Relaxed structures from a DFT study of these cases:
- a Ga dangling bond (backed by three N) with added F near the interface of Al2O3 on Al0.25Ga0.75N(0001)
- a Ga dangling bond (backed by three N) near the interface of Al2O3 on Al0.25Ga0.75N(0001)

They can include metastable forms and reference structures, such as a clean host or a free molecule. Learned potentials proposed many of the starting structures, and made any amorphous part.

A periodic cell (Al71FGa56H4N75O79, charge +4, net moment 1 μB), relaxed in HSE06:
286
Lattice="11.4785 0 0 -0.4415 11.47 0 -0.3357 -0.4538 23.5157" pbc="T T T"
N 0.754 10.098 0.016
N 2.507 4.04 0.096
N 10.927 4.804 0.12
N 7.834 5.527 0.055
N 0.3 1.698 0.179
N 8.682 2.407 0.159
N 4.704 6.309 0.185
N 6.904 8.608 0.188
N 3.941 9.327 0.224
N 6.511 0.17 0.283
N 1.715 7.104 0.279
N 10.018 7.862 0.317
N 9.085 10.935 0.33
Al 5.218 1.547 0.43
N 3.462 0.925 0.589
Ga 7.349 3.765 0.646
Ga 2.059 2.293 0.696
Ga 4.296 4.502 0.727
Ga 2.504 10.493 0.696
Ga 10.428 3.027 0.753
Ga 1.191 5.287 0.796
Ga 9.559 6.023 0.794
Ga 6.527 6.78 0.766
Al 3.474 7.573 0.829
Ga 0.32 8.355 0.841
Ga 10.925 11.349 0.791
Al 8.255 0.726 0.889
Ga 8.648 9.102 0.895
Al 5.648 9.835 0.857
N 5.428 1.877 2.365
Al 3.24 0.831 2.541
N 2.068 2.223 2.715
N 10.482 2.971 2.716
N 7.457 3.8 2.673
N 4.281 4.556 2.711
N 6.516 6.786 2.734
N 3.378 7.573 2.726
N 2.462 10.529 2.696
N 10.941 11.378 2.75
N 8.213 0.671 2.786
N 1.23 5.305 2.759
N 9.631 6.035 2.756
N 0.365 8.298 2.789
N 8.714 9.094 2.822
N 5.655 9.829 2.758
N 5.03 0.972 3.169
Ga 2.534 3.994 3.349
Ga 4.73 6.344 3.349
Ga 0.315 1.705 3.369
Ga 8.713 2.481 3.364
Ga 5.729 3.543 3.377
Ga 10.941 4.751 3.377
Ga 7.88 5.559 3.358
Al 1.663 7.049 3.366
Ga 10.062 7.811 3.385
Ga 6.965 8.532 3.412
Ga 3.846 9.353 3.36
Ga 0.75 10.081 3.415
Ga 9.177 10.88 3.398
Al 6.647 -0.04 3.498
N 6.588 0.12 5.347
N 0.293 1.713 5.334
N 8.768 2.466 5.329
N 5.651 3.235 5.278
N 2.552 3.973 5.305
N 10.928 4.701 5.346
N 7.819 5.55 5.315
N 4.794 6.31 5.312
N 1.666 7.044 5.272
N 10.034 7.837 5.34
N 3.845 9.394 5.316
N 6.991 8.552 5.369
N 0.821 10.126 5.361
N 9.194 10.828 5.357
F 3.345 0.764 5.526
Ga 4.31 4.526 5.933
Ga 9.613 6.033 5.938
Al 6.534 6.799 5.927
Ga 3.428 7.564 5.934
Ga -0.087 -0.098 6.007
Ga 8.366 0.666 5.995
Ga 5.442 1.485 5.98
Al 10.472 2.971 5.969
Ga 7.459 3.766 5.956
Ga 1.206 5.288 5.963
Ga 0.332 8.312 5.959
Al 8.739 9.075 5.953
Ga 5.636 9.808 5.991
Al 2.514 10.489 6.013
Ga 1.898 2.374 6.068
N 4.274 4.493 7.85
N 6.538 6.8 7.808
N 8.759 9.098 7.847
N 8.302 0.703 7.934
N 5.173 1.444 7.854
N 10.502 2.902 7.877
N 7.444 3.696 7.892
N 1.259 5.224 7.928
N 9.625 6.01 7.871
N 3.438 7.618 7.876
N 0.352 8.313 7.899
N 5.589 9.863 7.912
N 2.567 10.592 7.865
N -0.052 -0.054 7.953
N 2.055 2.232 7.957
Ga 4.768 6.303 8.44
Ga 6.521 0.172 8.544
Ga 3.4 0.912 8.529
Al 8.758 2.45 8.499
Ga 5.632 3.252 8.475
Al 2.581 3.991 8.523
Ga 10.913 4.724 8.524
Ga 7.853 5.532 8.489
Ga 1.684 7.053 8.527
Ga 10.063 7.787 8.528
Ga 6.978 8.6 8.473
Al 3.864 9.359 8.515
Ga 9.205 10.869 8.545
Al 0.314 1.68 8.596
Ga 0.798 10.081 8.583
N 4.776 6.274 10.349
N 8.784 2.473 10.386
N 5.607 3.267 10.39
N 2.659 3.982 10.41
N 7.823 5.54 10.426
N 6.951 8.689 10.393
N 3.861 9.407 10.391
N 6.47 0.205 10.501
N 3.374 0.892 10.481
N 0.31 1.68 10.524
N 10.888 4.702 10.483
N 1.702 7.03 10.486
N 10.07 7.754 10.468
N 0.849 10.042 10.531
N 9.224 10.877 10.496
Ga 7.403 3.732 10.917
Ga 1.242 5.208 10.906
Ga 5.125 1.514 11.049
Al 4.387 4.563 11.011
Ga 6.51 6.857 10.98
Ga 3.5 7.589 10.994
Ga 8.754 9.088 11.029
Al 5.606 9.89 11.005
Ga 8.293 0.682 11.077
Ga 2.094 2.234 11.091
Al 10.478 2.945 11.058
Al 2.558 10.594 11.117
Ga -0.047 -0.183 11.225
Ga 9.55 6.007 11.193
Ga 0.346 8.246 11.161
O 7.338 3.393 12.749
O 1.18 5.011 12.728
O 6.618 7.327 12.739
O 5.361 9.894 12.737
O 4.755 2.017 12.849
O 4.747 4.753 12.768
O 3.89 7.468 12.785
O 9.082 8.941 12.841
O 10.423 3.022 12.876
O 2.592 10.769 12.905
O 1.893 2.443 13.001
O 9.012 6.078 13.026
O -0.259 10.75 13.033
O 0.246 7.87 13.053
H 8.577 0.666 13.417
Al 5.702 3.376 13.636
Al 8.171 7.625 13.574
Al 8.782 2.981 13.71
Al 0.539 3.6 13.678
Al 5.342 8.274 13.698
Al 4.006 6.033 13.811
Al 0.858 6.38 13.803
Al 4.166 10.698 13.815
Al 3.341 2.152 13.986
Al 10.594 9.155 13.96
Al 1.176 11.118 14.199
O 8.745 1.158 14.278
O -0.347 5.356 14.606
O 2.427 6.148 14.668
O 5.527 0.38 14.79
Al 9.354 5.705 14.823
O 6.975 8.558 14.76
O 4.243 9.277 14.843
O 4.224 3.493 14.854
O 5.12 6.767 14.926
O 3.11 0.668 14.98
O 9.603 7.591 14.991
O 0.516 0.77 15.109
O 6.808 2.843 15.069
O 9.068 3.934 15.095
O 0.751 9.609 15.115
O 9.486 10.178 15.112
Al 10.281 0.392 15.203
O 0.868 3.363 15.403
Al 6.965 1.065 15.457
O 7.535 5.833 15.541
Al 8.006 9.55 15.836
Al 6.523 7.23 16.013
Al 7.518 4.131 16.211
Al 4.465 0.724 16.326
Al -0.111 4.746 16.341
O 7.309 11.084 16.338
Al 2.36 6.318 16.435
Al 0.538 1.963 16.531
Al 4.027 8.977 16.517
O 10.212 1.407 16.598
Al 4.356 3.849 16.593
O 2.52 8.067 16.74
O 9.751 5.694 16.827
Al 0.985 9.058 16.762
O 0.743 6.142 16.891
Al 9.641 7.472 16.904
O 6.092 1.298 17.037
O 7.989 8.191 16.981
O 3.784 2.254 17.091
O 5.934 4.379 17.233
O 5.314 7.937 17.224
O 3.932 10.618 17.241
O 3.257 5.073 17.308
O 10.8 8.766 17.293
O -0.204 3.41 17.556
O 8.489 3.709 17.686
Al 7.159 0.284 17.911
Al 9.604 2.386 17.925
O 1.489 1.324 17.968
O 1.564 9.79 18.337
O 8.49 1.095 18.604
Al 9.072 5.251 18.562
Al 3.202 2.239 18.733
O 9.72 7.13 18.871
Al 5.059 7.576 18.941
Al 1.435 -0.118 19.004
Al 10.228 9.168 18.964
O 5.885 10.689 19.041
Al 5.873 4.551 19.06
Al 4.082 10.532 19.088
O -0.688 10.9 19.117
Al 2.915 5.203 19.248
O 8.647 10.016 19.22
Al 0.241 3.357 19.345
O 2.076 3.564 19.253
O 4.628 5.919 19.301
O 3.735 8.732 19.276
O 3.415 0.519 19.373
O 10.55 2.03 19.442
O 1.676 6.553 19.377
O 4.729 3.193 19.531
O 10.624 4.841 19.509
Al 1.931 8.357 19.516
Al 9.81 0.376 19.557
O 7.519 5.137 19.56
Al -0.191 6.57 19.697
Al 7.077 9.602 19.726
O 6.476 8.011 19.813
O 0.104 8.437 19.951
O 1.552 -0.338 20.943
Al 3.168 0.367 21.174
O 6.682 1.981 21.205
O 0.505 3.503 21.227
O 3.049 4.999 21.172
O 3.955 10.563 21.202
O 9.263 0.534 21.285
O 2.029 8.612 21.333
Al 5.221 2.888 21.367
O 5.793 4.699 21.369
O 3.362 2.106 21.497
O 8.905 3.765 21.477
Al 7.583 5.068 21.481
O 10.798 6.292 21.462
O 7.183 9.695 21.5
O 7.999 6.858 21.6
O 4.804 7.563 21.591
O 9.984 9.208 21.603
Al 0.431 9.508 21.573
Al 2.207 3.532 21.714
Al 10.563 4.468 21.707
Al 6.604 7.997 21.749
Al 8.299 2.039 21.76
Al 4.461 5.816 21.823
Al 3.658 8.925 21.863
Al 9.606 7.468 22.001
Al 8.707 10.4 22.017
H -0.066 1.232 22.676
H 6.289 -0.399 22.784
H 1.343 6.668 22.775
N 5.234 2.825 23.439

A periodic cell (Al71Ga56H4N75O79), relaxed in r2SCAN:
285
Lattice="11.4785 0 0 -0.4415 11.47 0 -0.3357 -0.4538 23.5157" pbc="T T T"
N 0.763 10.095 0.037
N 2.506 4.018 0.107
N 10.929 4.798 0.117
N 7.831 5.51 0.055
N 0.315 1.69 0.182
N 8.688 2.396 0.155
N 4.694 6.324 0.19
N 6.909 8.603 0.182
N 3.937 9.348 0.246
N 6.497 0.176 0.327
N 1.72 7.093 0.282
N 10.023 7.852 0.325
N 9.079 10.932 0.339
Al 5.146 1.513 0.608
Ga 2.136 2.203 0.68
Ga 7.329 3.737 0.669
Ga 2.529 10.62 0.695
Ga 10.438 3.012 0.756
Ga 4.293 4.504 0.751
Ga 1.198 5.265 0.808
Ga 9.555 6.009 0.808
Ga 6.526 6.772 0.775
Al 3.47 7.599 0.849
Ga 0.335 8.358 0.848
Ga 10.926 11.347 0.8
Al 8.24 0.723 0.908
Ga 8.65 9.096 0.907
Al 5.655 9.839 0.873
N 4.945 1.818 2.448
N 2.05 2.201 2.68
N 10.468 2.97 2.71
N 7.407 3.751 2.668
N 4.254 4.618 2.706
N 6.52 6.777 2.732
N 3.374 7.624 2.739
N 2.488 10.666 2.66
N 10.927 11.372 2.745
N 8.209 0.663 2.794
N 1.219 5.314 2.761
N 9.611 6.02 2.762
N 0.38 8.308 2.791
N 8.723 9.083 2.826
N 5.687 9.818 2.756
Al 3.355 0.952 3.082
Ga 5.62 3.392 3.286
Ga 2.533 3.988 3.342
Ga 0.307 1.702 3.372
Ga 8.696 2.468 3.375
Ga 10.936 4.743 3.382
Ga 7.844 5.507 3.361
Ga 4.725 6.361 3.358
Al 1.675 7.055 3.375
Ga 10.069 7.802 3.389
Ga 6.968 8.523 3.42
Ga 3.859 9.434 3.352
Ga 0.779 10.111 3.387
Ga 9.169 10.879 3.411
Al 6.623 -0.025 3.551
N 5.06 0.885 3.685
N 5.68 3.281 5.24
N 0.32 1.704 5.324
N 8.802 2.458 5.332
N 2.561 3.915 5.294
N 10.94 4.693 5.343
N 7.834 5.536 5.316
N 4.794 6.336 5.317
N 1.676 7.018 5.276
N 10.049 7.823 5.341
N 3.841 9.446 5.314
N 0.84 10.108 5.338
N 6.694 0.044 5.426
N 7.011 8.518 5.373
N 9.223 10.806 5.361
Ga 5.291 1.424 5.687
Ga 2.193 2.041 5.929
Ga 7.445 3.731 5.927
Ga 4.317 4.508 5.887
Ga 1.244 5.214 5.948
Ga 9.624 6.013 5.931
Al 6.543 6.778 5.923
Ga 3.427 7.597 5.922
Ga 0.356 8.302 5.946
Al 8.751 9.064 5.949
Ga -0.062 -0.095 5.975
Ga 8.389 0.657 6.01
Al 10.53 2.948 5.961
Ga 5.66 9.798 5.997
Al 2.518 10.622 5.991
N 5.171 1.423 7.743
N 4.279 4.486 7.826
N 6.548 6.785 7.809
N 8.767 9.082 7.845
N -0.039 -0.068 7.934
N 8.33 0.694 7.947
N 2.069 2.212 7.936
N 10.515 2.893 7.872
N 7.456 3.681 7.877
N 1.265 5.212 7.925
N 9.631 5.997 7.873
N 3.44 7.614 7.874
N 0.359 8.303 7.894
N 5.592 9.829 7.923
N 2.576 10.585 7.863
Ga 5.633 3.203 8.402
Ga 4.768 6.284 8.416
Ga 6.509 0.183 8.466
Ga 3.425 0.923 8.489
Al 8.771 2.441 8.489
Al 2.583 3.95 8.471
Ga 10.924 4.706 8.513
Ga 7.852 5.503 8.479
Ga 1.689 7.035 8.511
Ga 10.071 7.775 8.52
Ga 6.984 8.588 8.472
Al 3.864 9.354 8.506
Ga 9.221 10.863 8.535
Al 0.35 1.676 8.55
Ga 0.812 10.079 8.565
N 4.778 6.268 10.336
N 6.464 0.196 10.443
N 8.791 2.459 10.369
N 5.612 3.252 10.352
N 2.665 3.97 10.387
N 7.823 5.521 10.426
N 6.956 8.678 10.399
N 3.86 9.398 10.393
N 3.386 0.878 10.472
N 0.314 1.669 10.503
N 10.889 4.684 10.485
N 1.703 7.016 10.487
N 10.075 7.745 10.466
N 0.86 10.033 10.522
N 9.229 10.868 10.474
Ga 7.409 3.7 10.915
Ga 1.249 5.186 10.894
Ga 5.135 1.502 11.025
Al 4.395 4.546 10.975
Ga 6.513 6.846 10.973
Ga 3.503 7.58 10.985
Ga 8.762 9.092 11.02
Al 5.608 9.898 10.986
Ga 8.28 0.67 11.063
Ga 2.099 2.217 11.058
Al 10.472 2.919 11.057
Al 2.565 10.594 11.12
Ga -0.049 -0.19 11.203
Ga 9.552 5.994 11.182
Ga 0.352 8.243 11.158
H 8.28 0.664 12.599
O 4.756 4.757 12.737
O 1.175 4.983 12.725
O 6.607 7.317 12.741
O 5.358 9.892 12.73
O 4.741 2.025 12.846
O 7.342 3.36 12.752
O 3.883 7.462 12.787
O 9.078 8.948 12.839
O 10.417 2.968 12.881
O 2.605 10.791 12.917
O 1.878 2.418 12.984
O 9.015 6.096 13.013
O -0.236 10.723 13.002
O 0.246 7.871 13.058
Al 5.699 3.387 13.622
Al 8.166 7.633 13.567
Al 8.768 2.847 13.749
Al 0.526 3.555 13.672
Al 5.331 8.274 13.699
Al 3.998 6.011 13.807
Al 0.845 6.365 13.788
Al 4.189 10.719 13.823
Al 3.325 2.172 13.984
Al 10.583 9.188 13.959
Al 1.148 11.165 14.196
O 8.685 1.276 14.619
O -0.357 5.344 14.6
O 2.413 6.164 14.656
O 5.539 0.399 14.813
O 4.144 3.556 14.836
Al 9.342 5.694 14.8
O 6.969 8.553 14.759
O 5.106 6.757 14.928
O 4.252 9.296 14.863
O 3.086 0.711 15.01
O 9.61 7.593 14.991
O 0.434 0.807 15.058
O 6.681 2.913 15.088
O 9.029 3.944 15.059
O 0.756 9.656 15.127
O 9.477 10.19 15.126
Al 10.164 0.445 15.258
Al 7.039 1.087 15.433
O 0.874 3.356 15.407
O 7.532 5.85 15.524
Al 8 9.544 15.848
Al 6.513 7.229 16.016
Al 7.496 4.138 16.181
Al -0.106 4.744 16.334
Al 4.5 0.763 16.351
Al 2.359 6.358 16.421
O 7.26 11.012 16.41
Al 0.55 1.932 16.55
Al 4.348 3.875 16.582
Al 4.031 9.035 16.553
O 2.517 8.106 16.734
O 10.304 1.286 16.779
O 9.752 5.691 16.821
Al 0.99 9.115 16.775
O 0.741 6.152 16.875
Al 9.652 7.474 16.902
O 6.14 1.344 17.034
O 7.99 8.168 16.982
O 3.811 2.281 17.13
O 5.927 4.437 17.226
O 5.312 7.957 17.221
O 3.263 5.121 17.293
O 10.807 8.78 17.298
O 3.941 10.668 17.291
O -0.213 3.414 17.55
O 8.481 3.706 17.667
Al 7.151 0.297 17.931
Al 9.603 2.388 17.949
O 1.505 1.331 17.988
O 1.562 9.813 18.362
Al 9.072 5.253 18.551
O 8.474 1.115 18.651
Al 3.252 2.248 18.807
O 9.72 7.131 18.864
Al 5.059 7.596 18.942
Al 5.88 4.567 19.05
Al 10.253 9.205 18.969
Al 1.497 -0.08 19.087
O 5.884 10.717 19.086
O 2.088 3.604 19.209
Al 2.913 5.232 19.236
O 8.66 10.027 19.204
Al 4.069 10.58 19.206
O -0.655 10.924 19.161
Al 0.261 3.372 19.335
O 4.634 5.936 19.299
O 3.732 8.741 19.261
O 1.672 6.574 19.359
O 3.384 0.537 19.465
O 10.548 2.064 19.481
O 4.772 3.212 19.52
O 10.63 4.852 19.494
Al 1.935 8.377 19.526
Al 9.83 0.394 19.562
O 7.523 5.139 19.564
Al -0.194 6.582 19.696
Al 7.088 9.616 19.723
O 6.489 8.019 19.802
O 0.103 8.443 19.959
O 1.552 -0.339 20.996
O 6.687 2.004 21.206
O 0.524 3.534 21.217
O 3.028 5.054 21.168
O 3.966 10.546 21.181
O 9.271 0.532 21.291
O 2.034 8.602 21.346
O 3.375 2.218 21.404
Al 5.205 2.881 21.398
O 5.781 4.708 21.395
Al 3.15 0.389 21.506
O 8.912 3.769 21.471
Al 7.576 5.061 21.502
O 10.799 6.294 21.461
O 7.198 9.694 21.496
O 8.002 6.855 21.599
O 4.808 7.577 21.586
O 9.983 9.206 21.613
Al 0.442 9.522 21.606
Al 2.218 3.571 21.738
Al 10.57 4.468 21.715
Al 8.304 2.039 21.767
Al 4.452 5.833 21.839
Al 6.608 8.003 21.752
Al 3.659 8.938 21.895
Al 9.609 7.468 22.014
Al 8.713 10.405 22.034
H -0.046 1.212 22.677
H 6.214 -0.332 22.818
H 1.355 6.657 22.776
N 3.111 0.444 23.484
N 5.217 2.786 23.488
